Relaxed structures: P63/mcm Zr5Al3C(0001) on I222 Ag2BaSnS4(010)

2 cells of Zr5Al3C(0001) on 2 of Ag2BaSnS4(010), with [11-20] along [001]; the film is strained by −2.5% and −4.7% in the plane and +4.5% along its normal. The learned potential PET-MAD placed the film on the substrate, for up to three pairs of terminations. DFT then relaxed up to 6 Å on each side of the interface, with the rest of the substrate held and the rest of the film rigid, and the same atoms of each slab alone.

The interface (28 Ag, 30 Al, 14 Ba, 10 C, 56 S, 14 Sn and 50 Zr atoms), relaxed in r2SCAN+rVV10:
202
Lattice="0 8.0893 0 -13.6903 0 0 0 0 51.84" pbc="T T F"
S -8.95 2.489 6.644
S -2.105 2.489 6.644
S -11.586 5.597 6.642
S -4.741 5.597 6.642
Sn -10.266 4.047 7.897
Sn -3.421 4.047 7.897
Ag -6.978 2.587 8.051
Ag -0.133 2.587 8.051
Ag -13.553 5.498 8.055
Ag -6.707 5.498 8.055
Ba -10.265 8.087 8.175
Ba -3.42 8.087 8.175
S -11.735 2.684 9.306
S -4.889 2.684 9.306
S -8.799 5.408 9.305
S -1.954 5.408 9.305
S -8.255 1.387 10.302
S -1.41 1.387 10.302
S -12.282 6.705 10.303
S -5.437 6.705 10.303
Ba -6.845 4.046 11.626
Ba 0 4.046 11.626
Sn -6.846 0.002 11.672
Sn -0.001 0.002 11.672
Ag -10.295 1.523 11.653
Ag -3.45 1.523 11.653
Ag -10.239 6.562 11.65
Ag -3.394 6.562 11.65
S -12.3 1.379 13.059
S -5.455 1.379 13.059
S -8.236 6.71 13.059
S -1.39 6.71 13.059
S -8.877 2.666 13.852
S -2.032 2.666 13.852
S -11.658 5.423 13.852
S -4.813 5.423 13.852
Ba -10.268 0 15.243
Ba -3.423 0 15.243
Ag -6.845 2.521 15.243
Ag 0 2.521 15.243
Sn -10.268 4.045 15.243
Sn -3.423 4.045 15.243
Ag -6.845 5.568 15.243
Ag 0 5.568 15.243
S -11.658 2.666 16.634
S -4.813 2.666 16.634
S -8.877 5.423 16.634
S -2.032 5.423 16.634
S -8.236 1.379 17.427
S -1.39 1.379 17.427
S -12.3 6.71 17.427
S -5.455 6.71 17.427
Sn -6.845 0 18.818
Sn 0 0 18.818
Ag -10.268 1.523 18.818
Ag -3.423 1.523 18.818
Ba -6.845 4.045 18.818
Ba 0 4.045 18.818
Ag -10.268 6.566 18.818
Ag -3.423 6.566 18.818
S -12.3 1.379 20.209
S -5.455 1.379 20.209
S -8.236 6.71 20.209
S -1.39 6.71 20.209
S -8.877 2.666 21.002
S -2.032 2.666 21.002
S -11.658 5.423 21.002
S -4.813 5.423 21.002
Ba -10.268 0 22.393
Ba -3.423 0 22.393
Ag -6.845 2.521 22.393
Ag 0 2.521 22.393
Sn -10.268 4.045 22.393
Sn -3.423 4.045 22.393
Ag -6.845 5.568 22.393
Ag 0 5.568 22.393
S -11.658 2.666 23.785
S -4.813 2.666 23.785
S -8.877 5.423 23.785
S -2.032 5.423 23.785
S -8.236 1.379 24.577
S -1.39 1.379 24.577
S -12.3 6.71 24.577
S -5.455 6.71 24.577
Ag -3.405 6.694 25.829
Sn -13.577 0.097 25.934
Ba -6.78 3.982 25.898
Sn -6.884 8.07 25.943
Ag -10.234 2.368 25.999
Ba -0.183 4.056 26.121
Ag -10.44 5.557 26.072
Ag -3.238 1.622 26.167
S -8.21 6.499 27.19
S -5.402 1.32 27.291
S -12.319 1.557 27.33
S -1.507 6.973 27.269
S -8.894 2.95 28.119
S -11.768 5.18 28.26
S -2.147 2.617 28.43
Ba -10.27 7.993 28.837
Ag -6.794 2.387 29.147
S -4.782 5.301 29.089
Ag -0.334 5.962 29.182
Ag -7.79 5.078 29.323
Ba -3.529 0.07 29.608
Sn -2.533 4.545 30.005
Sn -10.391 4.5 30.454
Ag -1.154 2.139 30.769
S -5.288 2.305 31.092
S -12.518 7.144 31.117
S -7.101 6.782 31.181
S -9.778 1.711 31.285
Zr -5.415 4.863 31.565
Zr -7.425 1.119 31.834
Zr -0.015 4.774 31.763
Zr -12.232 1.651 31.891
C -1.822 0.481 32.187
C -11.708 3.98 32.255
Al -2.835 4.417 32.914
Al -0.215 7.543 33.009
Al -9.858 0.299 33.391
Al -5.712 7.443 33.468
Zr -4.532 2.006 33.624
Zr -9.884 3.193 33.588
Zr -11.422 5.976 33.557
Zr -8.194 6.042 33.56
Zr -2.925 7.371 33.565
Zr -1.357 2.012 33.659
Al -7.042 3.475 33.672
Al -12.632 3.461 34.002
Zr -4.987 5.033 34.686
Zr -0.797 5.337 34.748
Zr -12.148 0.896 34.837
Zr -7.534 0.993 34.795
C -9.817 5.094 34.856
C -2.94 1.08 34.955
Al -6.956 6.695 36.224
Al -9.817 1.797 36.305
Al -5.765 2.726 36.263
Al -0.173 2.734 36.349
Zr -4.526 0.165 36.431
Zr -8.251 4.17 36.406
Al -2.965 5.913 36.44
Al -12.566 6.697 36.414
Zr -9.774 6.907 36.383
Zr -1.381 0.154 36.457
Zr -2.983 2.901 36.459
Zr -11.343 4.166 36.462
Zr -7.523 1.043 37.831
C -2.956 1.048 37.833
Zr -12.081 1.051 37.83
C -9.801 5.093 37.833
Zr -5.236 5.095 37.83
Zr -0.678 5.088 37.831
Al -9.809 0.263 39.295
Zr -1.405 1.947 39.299
Zr -4.507 1.952 39.3
Zr -9.793 3.265 39.299
Al -12.573 3.45 39.297
Al -7.016 3.436 39.299
Al -2.963 4.308 39.295
Zr -11.352 5.997 39.3
Zr -8.251 5.992 39.299
Zr -2.947 7.31 39.299
Al -5.728 7.494 39.297
Al -0.17 7.48 39.299
Zr -12.081 1.05 40.799
Zr -7.52 1.045 40.797
C -2.954 1.045 40.758
C -9.799 5.089 40.758
Zr -5.236 5.094 40.799
Zr -0.675 5.09 40.797
Zr -4.517 0.133 42.172
Zr -1.393 0.135 42.173
Zr -2.954 2.877 42.177
Zr -11.362 4.177 42.172
Zr -8.238 4.179 42.173
Zr -9.799 6.921 42.177
Al -9.8 1.788 42.333
Al -0.153 2.706 42.349
Al -2.954 5.832 42.333
Al -6.998 6.751 42.349
Al -5.761 2.707 42.354
Al -12.606 6.751 42.354
C -2.956 1.039 43.68
C -9.801 5.083 43.68
Zr -12.071 1.048 43.881
Zr -7.531 1.039 43.884
Zr -5.226 5.092 43.881
Zr -0.685 5.084 43.884
Zr -4.525 1.956 44.938
Zr -1.386 1.958 44.943
Zr -9.802 3.233 44.927
Zr -11.37 6.001 44.938
Zr -8.231 6.002 44.943
Zr -2.957 7.277 44.927
Al -7.039 3.454 45.143
Al -0.194 7.498 45.143
Al -9.803 0.242 45.215
Al -12.565 3.455 45.161
Al -2.958 4.287 45.215
Al -5.72 7.5 45.161

The strained slab of P63/mcm Zr5Al3C(0001) alone (30 Al, 10 C and 50 Zr atoms), relaxed in r2SCAN+rVV10:
90
Lattice="0 8.0893 0 -13.6903 0 0 0 0 26.88" pbc="T T F"
Zr -12.208 1.706 6.756
Zr -0.089 4.544 6.806
Zr -7.365 1.034 6.892
C -0.478 1.013 6.944
Zr -5.499 5.144 6.887
C -11.731 3.958 7.183
Al -9.877 0.215 7.882
Al -2.927 4.349 7.897
Al -0.115 7.409 7.854
Al -7.081 3.446 8.411
Zr -9.889 3.148 8.472
Zr -11.393 5.871 8.476
Zr -2.968 7.293 8.543
Al -5.722 7.509 8.458
Zr -4.615 2.042 8.58
Zr -1.318 2.055 8.592
Zr -8.161 6.07 8.553
Al -12.595 3.394 8.976
Zr -0.808 5.307 9.611
Zr -12.002 0.815 9.69
Zr -7.726 1 9.691
C -2.971 1.055 9.731
C -9.792 5.043 9.733
Zr -5.044 5.056 9.666
Al -5.776 2.685 11.195
Al -0.159 2.698 11.22
Al -6.984 6.718 11.176
Zr -4.528 0.136 11.313
Zr -1.377 0.143 11.306
Al -9.846 1.832 11.301
Zr -2.968 2.891 11.298
Zr -8.248 4.16 11.294
Al -2.954 5.912 11.326
Al -12.587 6.685 11.297
Zr -9.797 6.911 11.269
Zr -11.355 4.173 11.39
Zr -12.082 1.04 12.708
Zr -7.524 1.032 12.709
C -2.957 1.037 12.711
C -9.802 5.082 12.711
Zr -5.237 5.084 12.708
Zr -0.679 5.077 12.709
Al -9.809 0.252 14.173
Zr -4.508 1.941 14.178
Zr -1.406 1.936 14.177
Zr -9.793 3.254 14.177
Al -12.574 3.439 14.175
Al -7.016 3.425 14.177
Al -2.964 4.297 14.173
Zr -11.353 5.986 14.178
Zr -8.252 5.981 14.177
Zr -2.948 7.298 14.177
Al -5.729 7.483 14.175
Al -0.171 7.469 14.177
C -2.955 1.034 15.636
C -9.8 5.078 15.636
Zr -12.082 1.038 15.677
Zr -7.521 1.034 15.675
Zr -5.237 5.083 15.677
Zr -0.676 5.079 15.675
Zr -4.518 0.122 17.05
Zr -11.363 4.166 17.05
Zr -1.394 0.124 17.051
Zr -2.955 2.866 17.055
Zr -8.239 4.168 17.051
Zr -9.8 6.91 17.055
Al -9.8 1.777 17.211
Al -5.762 2.696 17.232
Al -0.154 2.695 17.228
Al -2.955 5.821 17.211
Al -12.607 6.74 17.232
Al -6.999 6.74 17.228
C -2.957 1.028 18.558
C -9.802 5.072 18.558
Zr -12.072 1.036 18.759
Zr -7.532 1.028 18.762
Zr -5.227 5.081 18.759
Zr -0.686 5.073 18.762
Zr -4.526 1.945 19.816
Zr -1.387 1.947 19.82
Zr -9.803 3.221 19.805
Zr -11.371 5.99 19.816
Zr -8.232 5.991 19.82
Zr -2.958 7.266 19.805
Al -12.566 3.444 20.039
Al -7.04 3.442 20.021
Al -5.721 7.488 20.039
Al -0.195 7.487 20.021
Al -9.804 0.231 20.093
Al -2.959 4.275 20.093

The interface (28 Ag, 30 Al, 14 Ba, 10 C, 56 S, 14 Sn and 50 Zr atoms), relaxed in r2SCAN+rVV10:
202
Lattice="0 8.0893 0 -13.6903 0 0 0 0 53.76" pbc="T T F"
S -8.95 2.489 7.304
S -2.105 2.489 7.304
S -11.586 5.597 7.302
S -4.741 5.597 7.302
Sn -10.266 4.047 8.557
Sn -3.421 4.047 8.557
Ag -6.978 2.587 8.711
Ag -0.133 2.587 8.711
Ag -13.553 5.498 8.716
Ag -6.707 5.498 8.716
Ba -10.265 8.087 8.835
Ba -3.42 8.087 8.835
S -11.735 2.684 9.966
S -4.889 2.684 9.966
S -8.799 5.408 9.965
S -1.954 5.408 9.965
S -8.255 1.387 10.963
S -1.41 1.387 10.963
S -12.282 6.705 10.963
S -5.437 6.705 10.963
Sn -6.846 0.002 12.332
Sn -0.001 0.002 12.332
Ag -10.295 1.523 12.313
Ag -3.45 1.523 12.313
Ba -6.845 4.046 12.287
Ba 0 4.046 12.287
Ag -10.239 6.562 12.311
Ag -3.394 6.562 12.311
S -12.3 1.379 13.72
S -5.455 1.379 13.72
S -8.236 6.71 13.72
S -1.39 6.71 13.72
S -8.877 2.666 14.512
S -2.032 2.666 14.512
S -11.658 5.423 14.512
S -4.813 5.423 14.512
Ba -10.268 0 15.903
Ba -3.423 0 15.903
Ag -6.845 2.521 15.903
Ag 0 2.521 15.903
Sn -10.268 4.045 15.903
Sn -3.423 4.045 15.903
Ag -6.845 5.568 15.903
Ag 0 5.568 15.903
S -11.658 2.666 17.295
S -4.813 2.666 17.295
S -8.877 5.423 17.295
S -2.032 5.423 17.295
S -8.236 1.379 18.087
S -1.39 1.379 18.087
S -12.3 6.71 18.087
S -5.455 6.71 18.087
Sn -6.845 0 19.479
Sn 0 0 19.479
Ag -10.268 1.523 19.479
Ag -3.423 1.523 19.479
Ba -6.845 4.045 19.479
Ba 0 4.045 19.479
Ag -10.268 6.566 19.479
Ag -3.423 6.566 19.479
S -12.3 1.379 20.87
S -5.455 1.379 20.87
S -8.236 6.71 20.87
S -1.39 6.71 20.87
S -8.877 2.666 21.663
S -2.032 2.666 21.663
S -11.658 5.423 21.663
S -4.813 5.423 21.663
Ba -10.268 0 23.054
Ba -3.423 0 23.054
Ag -6.845 2.521 23.054
Ag 0 2.521 23.054
Sn -10.268 4.045 23.054
Sn -3.423 4.045 23.054
Ag -6.845 5.568 23.054
Ag 0 5.568 23.054
S -11.658 2.666 24.445
S -4.813 2.666 24.445
S -8.877 5.423 24.445
S -2.032 5.423 24.445
S -8.236 1.379 25.238
S -1.39 1.379 25.238
S -12.3 6.71 25.238
S -5.455 6.71 25.238
Ag -10.225 6.568 26.527
Sn -13.669 0.04 26.642
Ag -10.281 1.538 26.554
Ag -3.483 1.59 26.556
Ag -3.392 6.611 26.594
Sn -6.86 8.059 26.64
Ba -13.607 4.095 26.676
Ba -6.878 4.022 26.753
S -5.525 1.45 27.96
S -12.275 1.489 27.964
S -8.253 6.613 27.979
S -1.388 6.728 28.071
S -1.993 2.778 28.656
S -4.887 5.525 28.817
S -8.591 2.671 29.32
S -11.779 5.279 29.35
Ba -10.232 0.033 29.786
Sn -2.751 4.818 29.803
Ba -3.483 0.314 29.887
Ag -0.464 2.864 30.692
Sn -10.145 3.998 30.685
Ag -5.663 5.753 31.184
Ag -13.16 5.41 31.515
S -11.918 1.956 31.633
Ag -7.531 2.18 31.816
S -3.697 2.739 32.044
S -1.324 7.281 32.008
S -8.816 6.8 32.234
Al -2.052 4.458 32.494
Al -7.704 4.64 32.828
Al -5.132 1.451 33.349
Zr -10.251 3.078 33.531
Zr -11.791 0.301 33.556
Al -8.961 0.617 33.64
Zr -13.325 3.102 33.577
Zr -4.962 4.427 33.622
Zr -6.53 7.197 33.571
Zr -3.418 7.169 33.56
Al -0.936 0.64 33.721
Al -11.778 5.436 33.7
Zr -0.634 6.022 34.449
Zr -2.696 2.474 34.618
Zr -7.302 2.519 34.693
Zr -9.371 6.094 34.718
C -4.965 6.289 34.824
C -11.799 2.126 34.866
Al -2.175 7.96 36.033
Al -11.852 6.908 36.053
Al -7.746 7.979 36.08
Al -4.97 3.032 36.245
Zr -4.966 0.067 36.335
Zr -10.246 1.249 36.348
Al -0.896 3.851 36.348
Zr -11.817 4.014 36.346
Zr -6.566 5.378 36.325
Zr -13.375 1.259 36.366
Al -9.064 3.843 36.437
Zr -3.4 5.373 36.361
C -11.817 2.19 37.746
Zr -7.215 2.156 37.708
Zr -2.716 2.153 37.677
Zr -9.566 6.337 37.687
C -4.981 6.287 37.715
Zr -0.434 6.317 37.663
Zr -11.814 0.389 39.186
Al -9.037 0.56 39.186
Al -0.904 0.574 39.183
Al -4.985 1.432 39.182
Zr -13.374 3.121 39.187
Zr -10.272 3.116 39.186
Zr -4.969 4.434 39.186
Al -7.749 4.619 39.183
Al -2.192 4.605 39.186
Al -11.83 5.477 39.182
Zr -6.529 7.166 39.187
Zr -3.427 7.161 39.186
C -11.823 2.214 40.652
Zr -7.256 2.222 40.651
Zr -2.7 2.21 40.651
Zr -9.545 6.255 40.651
C -4.978 6.258 40.652
Zr -0.41 6.266 40.651
Zr -4.973 0.018 42.084
Zr -13.391 1.302 42.089
Zr -10.246 1.303 42.096
Al -4.983 3.009 42.063
Al -9.031 3.871 42.133
Al -0.911 3.856 42.076
Zr -11.819 4.062 42.084
Zr -6.546 5.347 42.089
Zr -3.401 5.348 42.096
Al -11.828 7.053 42.063
Al -7.756 7.901 42.076
Al -2.186 7.915 42.133
C -11.817 2.232 43.561
Zr -7.222 2.179 43.584
Zr -2.742 2.254 43.587
Zr -0.377 6.223 43.584
Zr -9.587 6.299 43.587
C -4.972 6.277 43.561
Zr -11.83 0.292 44.86
Al -0.92 0.573 44.851
Zr -13.462 3.177 44.855
Zr -10.178 3.189 44.865
Zr -4.985 4.337 44.86
Al -7.765 4.618 44.851
Zr -6.617 7.221 44.855
Zr -3.333 7.234 44.865
Al -9.041 0.577 45.019
Al -2.196 4.621 45.019
Al -4.98 1.463 45.095
Al -11.825 5.508 45.095
C -11.817 2.207 45.74
C -4.972 6.251 45.74
Zr -2.63 2.177 46.421
Zr -7.31 2.303 46.421
Zr -9.476 6.222 46.421
Zr -0.465 6.348 46.421

The strained slab of P63/mcm Zr5Al3C(0001) alone (30 Al, 10 C and 50 Zr atoms), relaxed in r2SCAN+rVV10:
90
Lattice="0 8.0893 0 -13.6903 0 0 0 0 26.88" pbc="T T F"
Al -4.975 1.398 6.704
Al -11.819 5.442 6.701
Al -9.028 0.595 7.135
Al -2.182 4.641 7.134
Al -0.927 0.583 7.164
Zr -13.415 3.147 7.242
Zr -10.233 3.148 7.232
Al -7.772 4.629 7.162
Zr -6.57 7.191 7.241
Zr -3.387 7.193 7.231
Zr -11.821 0.355 7.29
Zr -4.976 4.4 7.29
Zr -7.102 2.194 8.325
Zr -2.845 2.217 8.322
Zr -0.255 6.237 8.325
Zr -9.691 6.261 8.322
C -11.819 2.233 8.443
C -4.973 6.279 8.442
Al -9.01 3.883 9.763
Al -0.936 3.881 9.793
Al -7.781 7.926 9.792
Al -2.165 7.927 9.761
Zr -4.973 0.05 9.962
Zr -13.392 1.325 10.004
Zr -10.244 1.325 10
Al -4.973 3.036 10.001
Zr -11.818 4.095 9.963
Zr -6.547 5.37 10.004
Zr -3.399 5.37 10
Al -11.818 7.081 10.003
Zr -7.316 2.243 11.345
Zr -2.638 2.22 11.345
Zr -9.482 6.265 11.345
Zr -0.472 6.288 11.345
C -11.817 2.258 11.372
C -4.972 6.303 11.372
Zr -11.81 0.409 12.843
Al -9.033 0.58 12.843
Al -0.9 0.594 12.841
Al -4.981 1.452 12.839
Zr -13.37 3.141 12.844
Zr -10.268 3.137 12.843
Zr -4.965 4.454 12.843
Al -7.745 4.639 12.841
Al -2.188 4.625 12.843
Al -11.826 5.497 12.839
Zr -6.524 7.186 12.844
Zr -3.423 7.181 12.843
C -11.819 2.234 14.309
Zr -7.251 2.242 14.308
Zr -2.696 2.23 14.308
Zr -9.541 6.275 14.308
C -4.974 6.279 14.309
Zr -0.406 6.286 14.308
Zr -4.969 0.038 15.741
Zr -13.386 1.323 15.746
Al -4.979 3.029 15.72
Al -0.907 3.876 15.733
Zr -11.814 4.083 15.741
Zr -6.541 5.367 15.746
Al -11.824 7.073 15.72
Al -7.752 7.921 15.733
Zr -10.242 1.324 15.754
Al -9.027 3.891 15.79
Zr -3.397 5.368 15.754
Al -2.182 7.936 15.79
Zr -7.218 2.199 17.241
C -11.812 2.252 17.218
Zr -2.738 2.274 17.244
Zr -0.373 6.244 17.241
Zr -9.583 6.319 17.244
C -4.967 6.297 17.218
Zr -11.826 0.312 18.517
Al -0.916 0.593 18.508
Zr -13.458 3.197 18.513
Zr -10.174 3.209 18.523
Zr -4.981 4.357 18.517
Al -7.761 4.638 18.508
Zr -6.613 7.241 18.513
Zr -3.328 7.254 18.523
Al -9.037 0.597 18.676
Al -2.192 4.642 18.676
Al -4.976 1.484 18.752
Al -11.821 5.528 18.752
C -11.812 2.227 19.397
C -4.967 6.271 19.397
Zr -2.626 2.197 20.078
Zr -7.306 2.323 20.078
Zr -9.471 6.242 20.078
Zr -0.46 6.368 20.078
